Relaxed crystal structures

CaMnBr4 (Fdd2), relaxed in r2SCAN+U+rVV10:
{"group": "Fdd2", "cell": {"a": 12.563, "b": 13.523, "c": 8.232}, "sites": [["Mn", "8a", 0, 0, 0], ["Ca", "8a", 0, 0, 0.4995], ["Br", "16b", 0.1309, 0.1676, 0.0145], ["Br", "16b", 0.1275, 0.175, 0.4837]]}

NaMnBr3 (R3c), relaxed in r2SCAN+U+rVV10:
{"group": "R3c", "cell": {"a": 7.057, "c": 18.609}, "sites": [["Mn", "6a", 0, 0, 0], ["Na", "6a", 0, 0, 0.3003], ["Br", "18b", 0.0461, 0.3405, 0.0763]]}

CaMnBr4 (Fdd2), relaxed in r2SCAN+U:
{"group": "Fdd2", "cell": {"a": 12.73, "b": 13.605, "c": 8.295}, "sites": [["Mn", "8a", 0, 0, 0], ["Ca", "8a", 0, 0, 0.4994], ["Br", "16b", 0.1341, 0.1663, 0.0149], ["Br", "16b", 0.1311, 0.1726, 0.4834]]}

Mn2Br3Cl (P21), relaxed in r2SCAN+U+rVV10:
{"group": "P2_1", "cell": {"a": 6.07, "b": 6.475, "c": 7.751, "beta": 90.07}, "sites": [["Mn", "2a", 0.7671, 0.0222, 0.881], ["Mn", "2a", 0.7513, 0, 0.369], ["Cl", "2a", 0.02, 0.348, 0.8771], ["Br", "2a", 0.0075, 0.3472, 0.3728], ["Br", "2a", 0.4923, 0.6679, 0.8771], ["Br", "2a", 0.4845, 0.6671, 0.3732]]}
